Relaxed crystal structures

TlCaCl3 (Cmcm), relaxed in r2SCAN:
{"group": "Cmcm", "cell": {"a": 4.068, "b": 13.531, "c": 10.322}, "sites": [["Tl", "4c", 0, 0.2587, 0.25], ["Ca", "4a", 0, 0, 0], ["Cl", "4c", 0, 0.9367, 0.25], ["Cl", "8f", 0, 0.3679, 0.5463]]}

TlMgBr3 (Cmcm), relaxed in r2SCAN:
{"group": "Cmcm", "cell": {"a": 3.95, "b": 14.015, "c": 10.413}, "sites": [["Tl", "4c", 0, 0.2637, 0.25], ["Mg", "4a", 0, 0, 0], ["Br", "4c", 0, 0.9478, 0.25], ["Br", "8f", 0, 0.3734, 0.5421]]}

TlCaI3 (Cmcm), relaxed in r2SCAN:
{"group": "Cmcm", "cell": {"a": 4.565, "b": 15.153, "c": 11.674}, "sites": [["Tl", "4c", 0, 0.2564, 0.25], ["Ca", "4a", 0, 0, 0], ["I", "4c", 0, 0.9276, 0.25], ["I", "8f", 0, 0.363, 0.5542]]}

CaInI3 (Cmcm), relaxed in r2SCAN:
{"group": "Cmcm", "cell": {"a": 4.56, "b": 15.111, "c": 11.673}, "sites": [["Ca", "4a", 0, 0, 0], ["In", "4c", 0, 0.2608, 0.25], ["I", "4c", 0, 0.9264, 0.25], ["I", "8f", 0, 0.3628, 0.5531]]}

CaInI3 (Cmcm), relaxed in HSEsol:
{"group": "Cmcm", "cell": {"a": 4.505, "b": 14.825, "c": 11.445}, "sites": [["Ca", "4a", 0, 0, 0], ["In", "4c", 0, 0.2572, 0.25], ["I", "4c", 0, 0.9239, 0.25], ["I", "8f", 0, 0.3611, 0.553]]}
